Relaxed structures: CuGaSiSe4

In CuGaSiSe4, one Ga atom in 5 was replaced by Zn or Cd. All runs used one cell of 35 atoms, in which the atoms and the lattice relaxed.

CuGaSiSe4 (I-4), relaxed in r2SCAN+SOC:
{"group": "I-4", "cell": {"a": 5.628, "c": 10.285}, "sites": [["Cu", "2a", 0, 0, 0], ["Ga", "2b", 0, 0, 0.5], ["Se", "8g", 0.2455, 0.7475, 0.8655], ["Si", "2d", 0, 0.5, 0.75]]}

CuGaSiSe4 (I-4), relaxed in HSE06:
{"group": "I-4", "cell": {"a": 5.686, "c": 10.228}, "sites": [["Cu", "2a", 0, 0, 0], ["Ga", "2b", 0, 0, 0.5], ["Se", "8g", 0.2423, 0.2549, 0.635], ["Si", "2d", 0, 0.5, 0.75]]}

Zn substituting for Ga in CuGaSiSe4 (I-4), 1 in 5, relaxed in r2SCAN:
{"group": "I-4", "cell": {"a": 12.602, "c": 10.263}, "sites": [["Cu", "2a", 0, 0, 0], ["Cu", "8g", 0.0987, 0.7007, 0.5021], ["Ga", "8g", 0.1006, 0.7005, 0.0008], ["Se", "8g", 0.0467, 0.8499, 0.1349], ["Se", "8g", 0.0493, 0.3525, 0.8662], ["Se", "8g", 0.0506, 0.3471, 0.3652], ["Se", "8g", 0.0525, 0.8492, 0.6358], ["Se", "8g", 0.2476, 0.2514, 0.1321], ["Si", "2d", 0, 0.5, 0.75], ["Si", "8g", 0.102, 0.1984, 0.2508], ["Zn", "2b", 0, 0, 0.5]]}

Zn substituting for Ga in CuGaSiSe4 (I-4), 1 in 5, relaxed in PBEsol:
{"group": "I-4", "cell": {"a": 12.391, "c": 10.264}, "sites": [["Cu", "2a", 0, 0, 0], ["Cu", "8g", 0.0988, 0.7004, 0.4986], ["Ga", "8g", 0.1004, 0.7005, 0.9993], ["Se", "8g", 0.048, 0.3506, 0.6366], ["Se", "8g", 0.0486, 0.8471, 0.3631], ["Se", "8g", 0.0504, 0.8528, 0.8632], ["Se", "8g", 0.0523, 0.349, 0.1357], ["Se", "8g", 0.2462, 0.7511, 0.6344], ["Si", "2c", 0, 0.5, 0.25], ["Si", "8g", 0.1018, 0.1981, 0.7491], ["Zn", "2b", 0, 0, 0.5]]}

Zn substituting for Ga in CuGaSiSe4 (I-4), 1 in 5, relaxed in r2SCAN+SOC:
{"group": "I-4", "cell": {"a": 12.597, "c": 10.275}, "sites": [["Cu", "2a", 0, 0, 0], ["Cu", "8g", 0.0986, 0.7007, 0.5022], ["Ga", "8g", 0.1006, 0.7004, 0.0007], ["Se", "8g", 0.0467, 0.8499, 0.1347], ["Se", "8g", 0.0494, 0.3525, 0.8661], ["Se", "8g", 0.0505, 0.3472, 0.3653], ["Se", "8g", 0.0525, 0.8492, 0.6358], ["Se", "8g", 0.2478, 0.2515, 0.132], ["Si", "2d", 0, 0.5, 0.75], ["Si", "8g", 0.1021, 0.1984, 0.2507], ["Zn", "2b", 0, 0, 0.5]]}

Cd substituting for Ga in CuGaSiSe4 (I-4), 1 in 5, relaxed in r2SCAN:
{"group": "I-4", "cell": {"a": 12.669, "c": 10.313}, "sites": [["Cd", "2b", 0, 0, 0.5], ["Cu", "2a", 0, 0, 0], ["Cu", "8g", 0.0972, 0.6998, 0.5038], ["Ga", "8g", 0.1018, 0.6999, 0.0015], ["Se", "8g", 0.0436, 0.8485, 0.133], ["Se", "8g", 0.0477, 0.3541, 0.868], ["Se", "8g", 0.0514, 0.3454, 0.3648], ["Se", "8g", 0.0536, 0.8407, 0.6485], ["Se", "8g", 0.2458, 0.7493, 0.3718], ["Si", "2d", 0, 0.5, 0.75], ["Si", "8g", 0.1053, 0.2002, 0.2469]]}

Cd substituting for Ga in CuGaSiSe4 (I-4), 1 in 5, relaxed in PBEsol:
{"group": "I-4", "cell": {"a": 12.459, "c": 10.303}, "sites": [["Cd", "2b", 0, 0, 0.5], ["Cu", "2a", 0, 0, 0], ["Cu", "8g", 0.0971, 0.6999, 0.4971], ["Ga", "8g", 0.1016, 0.7001, 0.9987], ["Se", "8g", 0.0473, 0.8515, 0.8648], ["Se", "8g", 0.0487, 0.3488, 0.6368], ["Se", "8g", 0.0496, 0.8387, 0.3505], ["Se", "8g", 0.0508, 0.3506, 0.1338], ["Se", "8g", 0.2435, 0.7527, 0.6307], ["Si", "2c", 0, 0.5, 0.25], ["Si", "8g", 0.1049, 0.1999, 0.7528]]}

Cd substituting for Ga in CuGaSiSe4 (I-4), 1 in 5, relaxed in r2SCAN+SOC:
{"group": "I-4", "cell": {"a": 12.661, "c": 10.327}, "sites": [["Cd", "2b", 0, 0, 0.5], ["Cu", "2a", 0, 0, 0], ["Cu", "8g", 0.0971, 0.6998, 0.5039], ["Ga", "8g", 0.1018, 0.6998, 0.0014], ["Se", "8g", 0.0437, 0.8485, 0.1329], ["Se", "8g", 0.0478, 0.354, 0.868], ["Se", "8g", 0.0513, 0.3454, 0.3648], ["Se", "8g", 0.0535, 0.8407, 0.6486], ["Se", "8g", 0.2457, 0.7494, 0.3719], ["Si", "2d", 0, 0.5, 0.75], ["Si", "8g", 0.1053, 0.2003, 0.2468]]}
